Relaxed structures from a DFT study of As on O's site in Ta2O5 (C2/c)

They can include metastable forms and reference structures, such as a clean host or a free molecule. Learned potentials proposed many of the starting structures, and made any amorphous part.

A periodic cell (AsO49Ta20, charge +5), relaxed in r2SCAN:
70
Lattice="6.4114 -7.3006 0.0282 -7.7548 -2.4335 5.341 -5.068 -7.3006 -5.3974" pbc="T T T"
Ta -0.683 -13.418 -4.129
Ta -3.58 -10.927 -3.958
O -5.354 -6.82 -4.027
Ta -3.598 -6.029 -4.028
O -1.778 -14.937 -3.399
O -1.774 -10.057 -3.391
O -4.354 -9.455 -2.914
O 2.094 -11.863 -2.84
O -0.754 -12.433 -2.567
O -7.087 -9.887 -2.609
O -0.769 -7.533 -2.585
O 3.113 -9.261 -2.083
O -3.26 -6.909 -2.09
O -3.276 -11.808 -2.045
Ta -1.385 -10.95 -1.474
Ta -7.788 -8.43 -1.46
Ta -1.413 -6.044 -1.479
Ta -4.308 -13.348 -1.371
O -6.109 -12.639 -1.395
Ta 2.266 -10.773 -1.4
Ta -4.167 -8.435 -1.415
O 0.415 -10.351 -1.264
O 0.351 -5.359 -1.304
O -5.993 -7.735 -1.179
Ta 2.053 -6.167 -0.976
O -2.481 -14.218 -0.751
O -8.886 -11.822 -0.735
O -2.495 -9.396 -0.738
O 3.954 -6.937 -0.668
O -2.595 -4.548 -0.679
O -4.976 -14.825 -0.23
O 1.489 -7.79 -0.17
O 1.431 -2.698 -0.165
O -7.914 -14.346 0.034
O -1.571 -2.132 0.04
O -1.423 -11.865 0.134
O -5.059 -9.657 0.099
O -7.797 -9.422 0.117
O -1.364 -7.045 0.073
O -3.821 -7.522 0.536
O -3.983 -12.467 0.563
O -10.326 -10.031 0.622
O 2.437 -5.237 0.689
O -4.119 -3.048 0.728
Ta -8.492 -10.953 1.193
Ta -2.014 -8.507 1.178
Ta -8.582 -6.017 1.178
As -4.745 -4.821 1.176
Ta -1.942 -3.565 1.237
O -6.726 -11.703 1.285
O -6.879 -6.831 1.265
O -0.277 -4.401 1.327
Ta -4.963 -11.056 1.366
O -0.307 -9.3 1.375
Ta -5.441 -7.982 1.397
Ta 1.428 -8.531 1.57
O -3.183 -9.978 1.992
O -9.57 -7.576 1.954
O -3.155 -5.043 2.013
O 0.698 -7.003 2.439
O -5.812 -9.494 2.535
O -5.729 -4.454 2.516
O -2.127 -7.51 2.733
O -8.576 -5.045 2.75
O -4.768 -7.246 3.076
O -4.569 -2.075 3.354
Ta -2.685 -10.793 3.861
Ta -2.768 -6.07 3.87
O -0.962 -10.127 4.095
Ta -5.607 -3.597 4.209

A periodic cell (AsO49Ta20, charge +4, atomic moments summing to 0.7 μB), relaxed in r2SCAN:
70
Lattice="6.4114 -7.3006 0.0282 -7.7548 -2.4335 5.341 -5.068 -7.3006 -5.3974" pbc="T T T"
Ta -0.682 -13.415 -4.134
Ta -3.611 -10.918 -3.974
O -5.36 -6.827 -4.027
Ta -3.605 -6.025 -4.014
O -1.762 -14.913 -3.383
O -1.783 -10.051 -3.39
O -4.358 -9.456 -2.905
O 2.084 -11.909 -2.752
O -0.74 -12.426 -2.574
O -7.081 -9.877 -2.591
O -0.76 -7.506 -2.612
O -3.284 -11.81 -2.053
O -3.247 -6.939 -2.083
O 3.093 -9.283 -2.047
Ta -1.397 -10.964 -1.479
Ta -7.792 -8.411 -1.453
Ta -1.411 -6.035 -1.467
Ta -4.332 -13.35 -1.395
O -6.134 -12.641 -1.432
Ta -4.168 -8.447 -1.396
Ta 2.233 -10.796 -1.299
O 0.347 -5.325 -1.295
O 0.388 -10.327 -1.25
O -5.984 -7.708 -1.148
Ta 2.043 -6.136 -0.963
O -8.89 -11.831 -0.762
O -2.506 -14.217 -0.746
O -2.496 -9.427 -0.735
O 3.943 -6.956 -0.651
O -2.553 -4.553 -0.671
O -4.999 -14.794 -0.198
O 1.429 -7.717 -0.162
O 1.442 -2.695 -0.184
O -7.904 -14.348 0.018
O -1.404 -11.906 0.122
O -5.073 -9.624 0.143
O -7.824 -9.441 0.084
O -1.333 -7.078 0.052
O -1.444 -2.137 0.054
O -3.754 -7.551 0.513
O -4.005 -12.433 0.565
O -10.348 -10.031 0.595
O 2.449 -5.213 0.701
O -3.937 -2.812 0.672
As -4.806 -5.139 1.132
Ta -8.522 -10.945 1.184
Ta -1.989 -8.534 1.181
Ta -8.628 -6.019 1.173
Ta -1.991 -3.539 1.243
O -6.74 -11.671 1.289
O -6.999 -6.963 1.297
O -0.297 -4.385 1.323
Ta -4.976 -11.037 1.412
O -0.276 -9.316 1.361
Ta -5.405 -7.905 1.41
Ta 1.473 -8.58 1.528
O -3.171 -9.982 1.997
O -9.606 -7.577 1.965
O -3.184 -5.061 1.959
O -5.699 -4.417 2.432
O 0.727 -7.02 2.452
O -5.779 -9.434 2.553
O -2.101 -7.52 2.72
O -8.587 -5.048 2.743
O -4.718 -7.214 3.131
O -4.56 -2.061 3.358
Ta -2.796 -6.082 3.846
Ta -2.685 -10.807 3.881
O -0.956 -10.131 4.057
Ta -5.599 -3.607 4.138

A periodic cell (AsO49Ta20, charge -1), relaxed in r2SCAN:
70
Lattice="6.4114 -7.3006 0.0282 -7.7548 -2.4335 5.341 -5.068 -7.3006 -5.3974" pbc="T T T"
O 1.031 -13.95 -4.181
Ta -0.76 -13.402 -4.147
Ta -3.629 -10.983 -3.972
O -1.756 -14.962 -3.407
O -1.811 -10.036 -3.365
O 2.191 -11.393 -3.228
O -4.35 -9.555 -2.79
O -0.723 -12.436 -2.555
O -7.208 -10.023 -2.531
O -0.851 -7.537 -2.499
O -3.211 -11.802 -2.061
O 3.166 -9.446 -1.892
As -3.719 -6.551 -1.808
Ta -1.337 -10.901 -1.473
Ta -7.897 -8.474 -1.483
Ta -4.267 -13.332 -1.4
O -6.052 -12.598 -1.392
O 0.444 -5.266 -1.388
Ta 2.218 -11.235 -1.3
O 0.458 -10.334 -1.344
O -6.133 -7.923 -1.27
Ta -1.331 -6.066 -1.312
Ta 2.139 -6.111 -1.263
Ta -4.417 -8.835 -1.101
O -2.452 -14.201 -0.758
O -8.884 -11.774 -0.717
O -2.482 -9.413 -0.666
O 3.976 -6.948 -0.668
O -2.289 -4.382 -0.667
O -5.007 -14.886 -0.495
O 1.429 -7.591 -0.173
O 1.439 -2.643 -0.093
O -5.104 -10.169 0.038
O -5.016 -5.113 0.022
O -7.884 -14.255 0.124
O -1.396 -11.87 0.1
O -7.934 -9.413 0.126
O -1.42 -7.035 0.217
O -1.397 -2.089 0.231
O -3.907 -12.513 0.579
O -10.422 -9.981 0.623
O -3.932 -2.812 0.648
O 2.464 -5.216 0.686
O -3.992 -7.752 0.826
Ta -8.642 -10.871 1.209
Ta -11.362 -8.254 1.212
Ta -8.485 -6.05 1.192
O -6.903 -11.668 1.341
O -0.347 -9.248 1.328
Ta -2.181 -8.584 1.34
O -6.746 -6.846 1.317
O -0.334 -4.383 1.332
Ta -2.121 -3.64 1.274
Ta 1.426 -8.586 1.384
Ta -4.992 -6.158 1.536
Ta -5.087 -11.281 1.582
O -9.509 -7.578 1.825
O -3.134 -10.137 2.03
O -3.122 -5.206 2.011
O 0.836 -6.971 2.414
O -5.629 -9.59 2.57
O -5.678 -4.648 2.61
O -8.506 -5.139 2.796
O -2.103 -7.563 2.865
O -4.661 -2.078 3.308
O -4.584 -6.96 3.405
Ta -2.787 -10.962 3.972
O -1.031 -10.202 3.992
Ta -2.76 -6.009 3.957
Ta -5.679 -3.584 4.107

A periodic cell (AsO49Ta20, charge +1), relaxed in r2SCAN:
70
Lattice="6.4114 -7.3006 0.0282 -7.7548 -2.4335 5.341 -5.068 -7.3006 -5.3974" pbc="T T T"
O 1.018 -14.018 -4.124
Ta -0.76 -13.396 -4.118
Ta -3.609 -5.994 -4.112
Ta -3.611 -10.975 -4.04
O -1.777 -14.943 -3.387
O -1.821 -10.05 -3.393
O -4.359 -9.479 -2.963
O 2.168 -11.668 -2.916
O -0.758 -12.414 -2.542
O -7.195 -10.012 -2.536
O -0.976 -7.515 -2.481
O -3.287 -11.757 -2.039
O 3.154 -9.338 -1.878
As -3.693 -6.637 -1.619
Ta -7.913 -8.48 -1.456
O -6.069 -12.571 -1.411
Ta -1.422 -10.928 -1.443
O 0.497 -5.228 -1.388
Ta -4.289 -13.306 -1.343
O -6.131 -7.916 -1.284
Ta 2.178 -6.1 -1.25
Ta -1.272 -5.982 -1.274
Ta 2.171 -10.892 -1.247
O 0.369 -10.27 -1.241
Ta -4.483 -8.934 -1.228
O -2.489 -14.219 -0.713
O -8.874 -11.782 -0.721
O -2.543 -9.413 -0.694
O 4.004 -6.918 -0.674
O -2.345 -4.405 -0.695
O -4.673 -5.499 -0.466
O -5.081 -14.753 -0.288
O 1.446 -7.576 -0.159
O 1.459 -2.719 -0.217
O -5.163 -10.208 -0.033
O -7.883 -14.274 0.106
O -1.461 -11.879 0.121
O -7.932 -9.44 0.143
O -1.381 -7.009 0.233
O -1.434 -2.095 0.194
O -10.432 -10.028 0.627
O -3.949 -12.521 0.683
O 2.477 -5.22 0.691
O -3.981 -2.833 0.685
O -4.016 -7.786 0.825
Ta -8.526 -6.084 1.239
Ta -8.595 -10.902 1.257
O -0.348 -9.237 1.339
Ta -2.163 -8.559 1.292
O -6.71 -6.747 1.257
O -0.323 -4.387 1.295
Ta -2.089 -3.63 1.272
Ta 1.41 -8.541 1.423
O -6.857 -11.681 1.458
Ta -4.924 -6.189 1.467
Ta -5.039 -11.138 1.563
O -9.513 -7.621 1.91
O -3.131 -10.119 2.03
O -3.118 -5.21 1.954
O -5.612 -4.558 2.398
O -5.643 -9.504 2.539
O 0.789 -6.995 2.504
O -2.112 -7.568 2.845
O -8.518 -5.128 2.819
O -4.606 -6.921 3.315
O -4.645 -2.076 3.329
Ta -2.742 -6.031 3.938
Ta -2.698 -10.897 3.967
O -0.947 -10.196 4.022
Ta -5.602 -3.672 4.02

A periodic cell (AsO49Ta20, charge +3), relaxed in r2SCAN:
70
Lattice="6.4114 -7.3006 0.0282 -7.7548 -2.4335 5.341 -5.068 -7.3006 -5.3974" pbc="T T T"
Ta -0.693 -13.398 -4.078
Ta -3.543 -10.999 -4.096
Ta -3.577 -5.97 -4.13
O -5.328 -6.767 -4
O -1.792 -14.95 -3.41
O -1.783 -10.052 -3.418
O -4.263 -9.38 -3.197
O 2.177 -11.979 -2.767
O -0.854 -7.517 -2.553
O -0.815 -12.406 -2.522
O -7.084 -9.986 -2.549
O -3.346 -11.684 -2.035
O 3.151 -9.408 -1.953
Ta -5.369 -9.38 -1.747
Ta -1.445 -10.882 -1.45
O -6.325 -7.77 -1.469
O -6.1 -12.522 -1.393
Ta -8.15 -8.367 -1.443
Ta -1.234 -6.011 -1.362
Ta -4.342 -13.238 -1.348
O 0.355 -10.239 -1.344
Ta 2.23 -6.085 -1.263
O 0.484 -5.27 -1.314
Ta 2.096 -10.973 -1.218
As -3.471 -7.766 -1.131
O -2.561 -14.151 -0.654
O -8.865 -11.785 -0.711
O -2.337 -9.208 -0.702
O -2.394 -4.533 -0.673
O 4.013 -6.936 -0.646
O -5.069 -14.81 -0.3
O 1.484 -2.786 -0.293
O 1.462 -7.586 -0.228
O -4.912 -5.209 -0.192
O -4.919 -10.193 -0.147
O -7.842 -14.304 0.143
O -1.523 -11.827 0.135
O -7.863 -9.438 0.056
O -1.284 -6.986 0.2
O -1.423 -2.146 0.189
O -10.374 -10.022 0.609
O -3.993 -12.553 0.704
O -3.792 -7.557 0.683
O 2.518 -5.248 0.687
O -3.931 -2.79 0.66
Ta -8.512 -10.932 1.202
Ta -2.108 -3.738 1.179
O -6.764 -6.78 1.282
Ta -8.537 -6.042 1.257
O -6.747 -11.634 1.38
O -0.277 -9.265 1.37
Ta -2.021 -8.542 1.362
Ta 1.471 -8.502 1.359
Ta -5.009 -6.071 1.45
O -0.312 -4.348 1.357
Ta -4.946 -11.036 1.553
O -3.093 -10.059 2.024
O -9.547 -7.651 1.982
O -3.118 -5.171 2.023
O -5.6 -9.421 2.477
O 0.825 -6.978 2.533
O -5.643 -4.549 2.455
O -8.504 -5.125 2.839
O -2.026 -7.529 2.886
O -4.563 -6.939 3.314
O -4.64 -2.093 3.293
Ta -2.733 -10.929 3.994
Ta -2.776 -6.044 3.964
O -0.98 -10.195 4.064
Ta -5.647 -3.651 4.079

A periodic cell (AsO49Ta20, atomic moments summing to 0.6 μB), relaxed in r2SCAN:
70
Lattice="6.4114 -7.3006 0.0282 -7.7548 -2.4335 5.341 -5.068 -7.3006 -5.3974" pbc="T T T"
O -5.402 -6.757 -4.16
Ta -0.77 -13.393 -4.116
Ta -3.642 -6.03 -4.149
Ta -3.62 -10.992 -4.03
O -1.776 -14.941 -3.396
O -1.834 -10.02 -3.385
O 2.146 -11.774 -2.896
O -4.431 -9.582 -2.926
O -0.744 -12.403 -2.561
O -7.19 -10.015 -2.543
O -0.8 -7.484 -2.498
O -3.25 -11.782 -2.06
O 3.162 -9.397 -1.893
As -3.446 -6.845 -1.824
Ta -7.933 -8.483 -1.468
Ta -4.293 -13.301 -1.359
O -6.066 -12.581 -1.436
Ta -1.429 -10.913 -1.432
O 0.537 -5.225 -1.432
O 0.358 -10.221 -1.298
O -6.149 -7.873 -1.321
Ta 2.211 -6.09 -1.281
Ta 2.117 -10.966 -1.235
Ta -4.537 -8.897 -1.234
Ta -1.238 -5.955 -1.234
O -2.473 -14.218 -0.733
O -8.858 -11.795 -0.729
O -2.535 -9.455 -0.661
O 4.012 -6.945 -0.677
O -2.367 -4.436 -0.687
O -5.028 -14.782 -0.346
O 1.45 -7.561 -0.172
O -4.864 -5.233 -0.226
O 1.463 -2.709 -0.185
O -5.083 -10.228 -0.028
O -7.854 -14.293 0.102
O -1.439 -11.897 0.11
O -7.906 -9.448 0.119
O -1.354 -7.013 0.243
O -1.412 -2.121 0.191
O -10.391 -10.039 0.602
O -3.948 -12.544 0.667
O 2.491 -5.226 0.683
O -3.953 -2.789 0.678
O -4.008 -7.771 0.788
Ta -8.516 -6.111 1.228
O -0.331 -4.42 1.242
Ta -8.567 -10.891 1.275
O -0.349 -9.244 1.323
Ta -2.177 -8.577 1.278
O -6.723 -6.802 1.269
Ta -2.103 -3.643 1.272
O -6.831 -11.713 1.413
Ta 1.406 -8.534 1.397
Ta -4.946 -6.168 1.41
Ta -5.024 -11.165 1.571
O -9.514 -7.61 1.872
O -3.116 -10.131 2.04
O -3.114 -5.209 1.966
O -5.619 -9.523 2.524
O 0.8 -6.985 2.481
O -5.626 -4.609 2.469
O -2.106 -7.577 2.828
O -8.502 -5.142 2.81
O -4.573 -6.935 3.338
O -4.647 -2.075 3.313
Ta -2.756 -6.044 3.93
Ta -2.7 -10.933 3.963
O -0.949 -10.212 4.031
Ta -5.593 -3.669 4.04

A periodic cell (AsO49Ta20, charge +2, atomic moments summing to 0.7 μB), relaxed in r2SCAN:
70
Lattice="6.4114 -7.3006 0.0282 -7.7548 -2.4335 5.341 -5.068 -7.3006 -5.3974" pbc="T T T"
Ta -0.724 -13.407 -4.094
Ta -3.606 -10.989 -4.058
Ta -3.567 -5.951 -4.128
O -5.341 -6.711 -4.039
O -1.77 -14.945 -3.389
O -1.824 -10.051 -3.393
O -4.369 -9.47 -3.007
O 2.183 -11.795 -2.835
O -0.773 -12.406 -2.532
O -7.183 -10.014 -2.536
O -0.967 -7.496 -2.508
O -3.302 -11.752 -2.044
O 3.145 -9.355 -1.903
Ta -1.432 -10.901 -1.466
Ta -7.92 -8.488 -1.462
As -3.73 -6.637 -1.467
O -6.059 -12.597 -1.39
Ta -1.242 -5.923 -1.356
Ta -4.272 -13.294 -1.348
O 0.36 -10.264 -1.252
Ta -4.536 -8.973 -1.27
O -6.142 -7.899 -1.315
O 0.521 -5.226 -1.334
Ta 2.166 -10.861 -1.213
Ta 2.204 -6.132 -1.221
O -2.496 -14.219 -0.704
O -8.868 -11.794 -0.713
O -2.583 -9.388 -0.732
O 4.022 -6.924 -0.66
O -2.352 -4.397 -0.701
O -4.694 -5.485 -0.416
O -5.065 -14.824 -0.327
O 1.457 -7.598 -0.166
O 1.461 -2.729 -0.231
O -5.202 -10.253 -0.09
O -7.851 -14.305 0.109
O -1.495 -11.846 0.119
O -7.918 -9.447 0.137
O -1.439 -6.997 0.135
O -1.442 -2.101 0.184
O -10.418 -10.025 0.631
O -3.982 -12.545 0.69
O 2.501 -5.226 0.699
O -3.992 -2.845 0.682
O -4.028 -7.76 0.779
Ta -8.577 -10.91 1.247
Ta -8.517 -6.048 1.212
O -0.359 -9.214 1.312
Ta -2.169 -8.54 1.258
O -6.722 -6.742 1.267
O -0.321 -4.397 1.301
Ta -2.081 -3.644 1.275
Ta 1.403 -8.537 1.438
O -6.837 -11.687 1.487
Ta -4.94 -6.183 1.532
Ta -5.03 -11.099 1.55
O -9.505 -7.616 1.938
O -3.136 -10.103 2.008
O -3.122 -5.207 1.967
O -5.622 -4.544 2.411
O -5.632 -9.479 2.528
O 0.791 -6.989 2.499
O -2.115 -7.552 2.811
O -8.516 -5.124 2.81
O -4.602 -6.934 3.33
O -4.644 -2.076 3.323
Ta -2.731 -6.041 3.949
Ta -2.689 -10.904 3.963
O -0.948 -10.192 4.036
Ta -5.604 -3.663 4.045

A periodic cell (AsO49Ta20, charge +5), relaxed in r2SCAN:
70
Lattice="6.4114 -7.3006 0.0282 -7.7548 -2.4335 5.341 -5.068 -7.3006 -5.3974" pbc="T T T"
Ta -3.627 -5.999 -4.165
Ta -0.708 -13.358 -4.103
Ta -3.486 -10.868 -4.124
O -5.361 -6.758 -4.033
O -1.73 -14.933 -3.393
O -1.777 -10.063 -3.418
O -4.16 -9.35 -2.933
O 2.186 -12.019 -2.768
O -0.932 -7.499 -2.556
O -0.857 -12.425 -2.49
O -7.287 -10.124 -2.532
O -3.461 -11.619 -1.957
Ta -5.418 -10.217 -1.899
O 3.149 -9.416 -1.936
Ta -1.156 -5.848 -1.566
Ta -1.435 -10.886 -1.469
Ta -7.891 -8.394 -1.472
O -6.02 -8.316 -1.474
O -6.028 -12.371 -1.389
O 0.333 -10.218 -1.36
Ta -4.263 -13.314 -1.317
Ta 2.069 -10.974 -1.252
Ta 2.297 -6.083 -1.238
O 0.51 -5.216 -1.218
As -3.363 -7.782 -0.984
O -2.471 -14.153 -0.715
O -8.868 -11.769 -0.72
O -2.439 -9.284 -0.651
O -2.355 -4.474 -0.73
O 4.018 -6.918 -0.64
O -5.114 -14.804 -0.332
O 1.445 -2.676 -0.288
O 1.467 -7.54 -0.189
O -4.86 -5.217 -0.189
O -4.908 -10.169 -0.089
O -1.743 -7.001 -0.118
O -7.823 -14.265 0.109
O -7.901 -9.421 0.107
O -1.488 -11.773 0.159
O -1.424 -2.104 0.236
O -10.403 -10.015 0.606
O -3.98 -12.565 0.724
O -3.942 -7.715 0.713
O 2.518 -5.178 0.701
O -3.945 -2.791 0.651
Ta -2.222 -3.723 1.105
Ta -8.511 -10.892 1.174
Ta -8.532 -5.966 1.205
O -0.281 -9.162 1.334
O -6.78 -6.783 1.253
O -6.769 -11.643 1.4
Ta -2.064 -8.589 1.414
Ta 1.495 -8.452 1.403
Ta -5.034 -6.081 1.456
Ta -4.984 -11.029 1.572
O -0.334 -4.095 1.603
O -9.534 -7.641 1.974
O -3.1 -5.225 1.967
O -3.084 -10.064 2.076
O -5.625 -4.533 2.442
O -5.612 -9.415 2.511
O 0.838 -6.918 2.489
O -1.984 -7.459 2.845
O -8.495 -5.155 2.858
O -4.539 -6.91 3.326
O -4.599 -2.014 3.324
Ta -2.746 -5.988 3.942
Ta -2.706 -10.962 4.009
O -0.977 -10.164 4.01
Ta -5.614 -3.55 4.022

A periodic cell (AsO49Ta20, charge +4, atomic moments summing to 0.7 μB), relaxed in r2SCAN:
70
Lattice="6.4114 -7.3006 0.0282 -7.7548 -2.4335 5.341 -5.068 -7.3006 -5.3974" pbc="T T T"
Ta -0.698 -13.365 -4.099
Ta -3.471 -10.879 -4.126
Ta -3.588 -5.993 -4.135
O -5.349 -6.743 -3.99
O -1.736 -14.936 -3.396
O -1.784 -10.062 -3.428
O -4.182 -9.339 -2.975
O 2.155 -11.978 -2.79
O -0.886 -12.407 -2.508
O -7.298 -10.145 -2.543
O -0.88 -7.538 -2.538
O -3.486 -11.594 -1.955
Ta -5.44 -10.223 -1.914
O 3.15 -9.405 -1.941
Ta -7.944 -8.404 -1.473
O -6.08 -8.315 -1.524
O -6.031 -12.365 -1.395
Ta -1.455 -10.88 -1.427
O 0.32 -10.208 -1.355
Ta -1.213 -6.004 -1.421
Ta -4.272 -13.307 -1.296
Ta 2.057 -10.954 -1.268
O 0.473 -5.244 -1.269
As -3.607 -7.911 -1.168
Ta 2.246 -6.055 -1.248
O -2.476 -14.153 -0.709
O -8.862 -11.772 -0.716
O -2.388 -9.222 -0.69
O -2.403 -4.532 -0.718
O 4.018 -6.902 -0.639
O -5.096 -14.806 -0.312
O 1.446 -2.703 -0.297
O 1.487 -7.548 -0.194
O -4.923 -5.177 -0.2
O -4.941 -10.163 -0.105
O -7.826 -14.261 0.12
O -7.906 -9.427 0.107
O -1.512 -11.813 0.153
O -1.361 -6.962 0.151
O -1.432 -2.118 0.186
O -10.398 -10.026 0.618
O -3.972 -12.557 0.719
O -3.843 -7.597 0.671
O 2.504 -5.188 0.696
O -3.944 -2.784 0.651
Ta -2.219 -3.719 1.076
Ta -8.484 -10.911 1.186
Ta -2.032 -8.498 1.348
O -6.76 -6.782 1.262
Ta -8.538 -6.038 1.256
O -6.738 -11.631 1.403
O -0.272 -9.198 1.362
Ta 1.482 -8.453 1.399
Ta -5 -6.077 1.424
Ta -4.935 -11.003 1.572
O -0.333 -4.083 1.6
O -3.089 -10.028 2.042
O -9.556 -7.657 1.976
O -3.101 -5.218 1.967
O -5.607 -9.4 2.503
O 0.849 -6.92 2.512
O -5.609 -4.54 2.454
O -8.497 -5.117 2.839
O -1.979 -7.472 2.875
O -4.537 -6.905 3.335
O -4.609 -2.024 3.321
Ta -2.756 -6.01 3.937
Ta -2.709 -10.907 3.983
O -0.966 -10.163 4.038
Ta -5.608 -3.573 4.031

A periodic cell (AsO49Ta20, charge +7), relaxed in r2SCAN:
70
Lattice="6.4114 -7.3006 0.0282 -7.7548 -2.4335 5.341 -5.068 -7.3006 -5.3974" pbc="T T T"
Ta -0.881 -13.45 -4.393
Ta -3.546 -10.866 -3.955
O -5.371 -6.688 -3.714
O -1.742 -14.946 -3.399
O -1.674 -10.133 -3.362
O -4.132 -9.315 -2.86
O -1.142 -7.515 -2.554
O -7.014 -9.943 -2.52
O -4.194 -5.041 -2.504
O -0.641 -12.594 -2.418
O -3.157 -11.784 -2.037
O 3.146 -9.467 -2.024
As -5.577 -6.01 -1.953
Ta -7.97 -8.581 -1.504
O -6.022 -12.604 -1.384
Ta -1.394 -10.848 -1.418
O 0.452 -10.35 -1.375
O -5.941 -7.633 -1.373
Ta -1.276 -5.968 -1.382
Ta -4.233 -13.262 -1.337
Ta 2.141 -6.149 -1.333
O 0.43 -5.293 -1.315
Ta -4.345 -8.913 -1.057
Ta 2.265 -10.796 -0.996
O -2.444 -14.254 -0.71
O -8.837 -11.806 -0.692
O -2.468 -9.401 -0.67
O 4.019 -6.983 -0.716
O -2.452 -4.559 -0.613
O -5.137 -5.346 -0.356
O -5.023 -14.855 -0.332
O -5.147 -10.307 -0.271
O 1.504 -7.617 -0.211
O 1.488 -2.75 -0.209
O -7.762 -14.344 0.132
O -1.421 -11.896 0.119
O -7.826 -9.425 0.134
O -1.441 -7.03 0.105
O -1.462 -2.202 0.109
O -10.372 -10.077 0.549
O -3.957 -7.687 0.531
O -3.951 -12.562 0.654
O 2.534 -5.215 0.719
O -3.969 -2.838 0.739
Ta -11.208 -8.48 1.127
Ta -8.445 -6.106 1.146
Ta -8.496 -10.941 1.216
O -0.317 -9.238 1.324
Ta -2.071 -8.51 1.295
O -6.691 -6.843 1.32
Ta -1.971 -3.676 1.334
O -6.763 -11.671 1.436
O -0.22 -4.357 1.417
Ta -4.951 -11.101 1.501
Ta 1.406 -8.442 1.45
Ta -4.923 -6.179 1.541
O -9.62 -7.635 1.935
O -3.134 -10.103 1.981
O -3.098 -5.202 1.996
O -5.642 -9.47 2.426
O -5.609 -4.572 2.387
O 0.797 -6.964 2.493
O -2.101 -7.548 2.841
O -8.478 -5.2 2.781
O -4.6 -6.984 3.308
O -4.581 -2.082 3.338
Ta -2.621 -11.014 3.875
Ta -2.684 -6.031 3.959
Ta -5.604 -3.727 4.037
O -0.938 -10.213 4.077

A periodic cell (AsO49Ta20, charge +6, atomic moments summing to 0.7 μB), relaxed in r2SCAN:
70
Lattice="6.4114 -7.3006 0.0282 -7.7548 -2.4335 5.341 -5.068 -7.3006 -5.3974" pbc="T T T"
Ta -0.841 -13.446 -4.324
Ta -3.556 -10.897 -3.967
O -5.348 -6.715 -3.851
O -1.746 -14.944 -3.391
O -1.675 -10.156 -3.359
O -4.147 -9.349 -2.858
O 2.144 -12.102 -2.623
O -7.081 -9.982 -2.533
O -1.118 -7.528 -2.539
O -0.517 -12.654 -2.372
O -3.14 -11.819 -2.047
O 3.154 -9.412 -2.007
As -5.402 -6.111 -1.926
Ta -7.96 -8.578 -1.479
O -6.027 -12.612 -1.387
Ta -1.382 -10.885 -1.423
Ta -1.263 -5.961 -1.389
Ta -4.241 -13.275 -1.347
O 0.422 -10.282 -1.336
O -6.07 -7.756 -1.307
Ta 2.172 -6.142 -1.308
O 0.448 -5.294 -1.301
Ta 2.236 -10.789 -1.059
Ta -4.36 -8.893 -1.073
O -2.469 -14.27 -0.692
O -8.843 -11.808 -0.69
O -2.466 -9.425 -0.68
O 4.032 -6.971 -0.683
O -2.454 -4.556 -0.658
O -5.028 -14.871 -0.361
O -5.129 -10.303 -0.272
O -5.085 -5.289 -0.314
O 1.509 -7.614 -0.203
O 1.484 -2.738 -0.193
O -7.781 -14.326 0.135
O -1.424 -11.908 0.128
O -7.85 -9.447 0.148
O -1.452 -7.025 0.099
O -1.446 -2.198 0.11
O -3.969 -7.687 0.535
O -10.382 -10.06 0.573
O -3.963 -12.568 0.663
O 2.543 -5.216 0.725
O -3.955 -2.831 0.713
Ta -11.228 -8.445 1.129
Ta -8.512 -10.954 1.232
Ta -8.453 -6.108 1.16
O -0.319 -9.234 1.322
Ta -2.072 -8.51 1.277
O -6.696 -6.833 1.325
Ta -2.002 -3.678 1.309
O -6.761 -11.652 1.445
Ta 1.418 -8.467 1.446
O -0.239 -4.361 1.404
Ta -4.947 -11.088 1.5
Ta -4.924 -6.163 1.528
O -3.131 -10.096 1.974
O -9.603 -7.651 1.958
O -3.106 -5.211 1.981
O -5.622 -9.454 2.442
O -5.618 -4.578 2.413
O 0.8 -6.972 2.486
O -2.103 -7.549 2.829
O -8.492 -5.19 2.784
O -4.589 -6.974 3.317
O -4.603 -2.088 3.329
Ta -2.632 -10.996 3.888
Ta -2.699 -6.037 3.959
Ta -5.602 -3.705 4.045
O -0.939 -10.209 4.058

A periodic cell (AsO49Ta20, charge +5), relaxed in r2SCAN:
70
Lattice="6.4114 -7.3006 0.0282 -7.7548 -2.4335 5.341 -5.068 -7.3006 -5.3974" pbc="T T T"
Ta -0.77 -13.49 -4.238
O -5.401 -6.821 -4.056
Ta -3.669 -11.036 -3.974
Ta -3.623 -6.098 -3.977
O -1.795 -14.971 -3.4
O -1.704 -10.125 -3.385
O -4.25 -9.465 -2.848
O 2.126 -11.924 -2.746
O -7.092 -9.966 -2.583
O -0.796 -7.595 -2.493
O -0.614 -12.575 -2.433
O 3.176 -9.315 -2.079
O -3.187 -11.803 -2.039
O -3.295 -6.94 -2.014
Ta -1.514 -10.711 -1.549
Ta -7.952 -8.586 -1.503
O -6.138 -7.527 -1.361
Ta -1.455 -6.085 -1.41
Ta -4.217 -13.377 -1.285
O -5.968 -12.57 -1.276
Ta 2.263 -10.737 -1.325
O 0.353 -10.349 -1.307
Ta -4.287 -8.482 -1.309
O 0.317 -5.354 -1.337
Ta 2.012 -6.203 -1.17
As -6.162 -5.699 -0.957
O -2.439 -14.288 -0.705
O -8.831 -11.801 -0.689
O -2.483 -9.336 -0.656
O 3.973 -6.963 -0.65
O -2.626 -4.583 -0.654
O -5.03 -9.899 -0.219
O 1.411 -7.708 -0.174
O -4.937 -14.8 -0.128
O -1.194 -12.125 -0.121
O 1.453 -2.744 -0.139
O -7.802 -9.42 0.134
O -1.508 -2.214 0.059
O -7.827 -14.305 0.212
O -1.432 -6.997 0.184
O -3.785 -12.401 0.636
O -10.335 -10.065 0.644
O -3.975 -7.539 0.656
O 2.452 -5.269 0.728
O -4.036 -2.884 0.665
Ta -8.462 -10.9 1.217
O -6.643 -6.687 1.207
Ta -8.548 -6.121 1.247
Ta -2.13 -3.659 1.246
O -6.698 -11.632 1.336
Ta -4.941 -10.875 1.346
Ta -2.111 -8.439 1.33
O -0.361 -4.398 1.32
O -0.385 -9.248 1.38
Ta 1.384 -8.59 1.479
Ta -4.872 -6.248 1.839
O -3.117 -10.019 2.002
O -9.513 -7.62 1.984
O -3.142 -5.209 2.063
O -5.616 -9.416 2.502
O 0.774 -7.035 2.539
O -5.615 -4.556 2.492
O -8.447 -5.079 2.753
O -2.132 -7.5 2.907
O -4.607 -2.101 3.358
O -4.655 -6.983 3.513
Ta -2.675 -10.896 3.902
O -0.95 -10.178 4.09
Ta -2.623 -5.993 4.078
Ta -5.631 -3.698 4.149
